Relaxed surfaces of TiMoAl6 (Cmmm)

Miller indices refer to the conventional cell with roughly a = 5.4 Å, b = 8.4 Å, c = 5.4 Å. A slab's termination, or an adsorbate's site, needn't be the most stable one. Unless it was free, the lattice is the bulk crystal's, which may come from another functional.

A (110) slab (12 Al, 2 Mo and 2 Ti atoms), relaxed in r2SCAN with the first 8 atoms held:
16
Lattice="4.9895 0 0 0 5.3669 0 0 0 21.4852" pbc="T T F"
Al 1.349 0 5.95
Al 3.901 1.399 6.072
Al 3.901 3.968 6.072
Mo 1.447 2.683 6.295
Ti 2.884 0 8.362
Al 0.389 1.339 8.362
Al 2.884 2.683 8.362
Al 0.389 4.028 8.362
Al 4.286 0 10.631
Mo 4.287 2.683 10.641
Al 1.794 1.354 10.674
Al 1.794 4.013 10.674
Ti 0.714 0 12.883
Al 3.293 1.32 12.925
Al 3.293 4.046 12.925
Al 0.756 2.683 13.095

A (110) slab (12 Al, 2 Mo and 2 Ti atoms), relaxed in r2SCAN with the first 8 atoms held:
16
Lattice="4.9895 0 0 0 5.3669 0 0 0 21.4852" pbc="T T F"
Al 0.797 2.683 5.924
Ti 0.753 0 6.123
Al 3.326 1.322 6.087
Al 3.326 4.045 6.087
Al 4.326 0 8.362
Al 1.831 1.339 8.362
Mo 4.326 2.683 8.362
Al 1.831 4.028 8.362
Al 2.946 2.683 10.597
Ti 2.91 0 10.7
Al 0.422 1.344 10.66
Al 0.422 4.023 10.66
Mo 1.503 2.683 12.697
Al 3.944 1.403 12.939
Al 3.944 3.964 12.939
Al 1.38 0 13.073

A (110) slab with CO added as an adsorbate (12 Al, 1 C, 2 Mo, 1 O and 2 Ti atoms), relaxed in r2SCAN with the first 8 atoms held:
18
Lattice="4.9895 0 0 0 5.3669 0 0 0 21.4852" pbc="T T F"
Al 0.797 2.683 5.924
Ti 0.753 0 6.123
Al 3.326 1.322 6.087
Al 3.326 4.045 6.087
Al 4.326 0 8.362
Al 1.831 1.339 8.362
Mo 4.326 2.683 8.362
Al 1.831 4.028 8.362
Al 0.411 1.322 10.639
Al 2.938 2.673 10.594
Al 0.409 4.018 10.64
Ti 2.902 5.356 10.717
Mo 1.515 2.673 12.812
Al 3.956 1.392 12.9
Al 3.954 3.96 12.904
Al 1.343 5.356 13.031
C 1.637 2.665 14.809
O 1.705 2.66 15.96

A (110) slab with CO added as an adsorbate (12 Al, 1 C, 2 Mo, 1 O and 2 Ti atoms), relaxed in r2SCAN with the first 8 atoms held:
18
Lattice="4.9895 0 0 0 5.3669 0 0 0 21.4852" pbc="T T F"
Al 1.349 0 5.95
Al 3.901 1.399 6.072
Al 3.901 3.968 6.072
Mo 1.447 2.683 6.295
Ti 2.884 0 8.362
Al 0.389 1.339 8.362
Al 2.884 2.683 8.362
Al 0.389 4.028 8.362
Al 4.286 0.002 10.624
Al 1.805 1.359 10.659
Mo 4.294 2.685 10.658
Al 1.805 4.012 10.659
Ti 0.693 0.002 12.879
Al 3.272 1.316 12.922
Al 3.272 4.053 12.92
Al 0.803 2.685 13.093
C 0.428 5.366 14.931
O 0.294 5.364 16.071
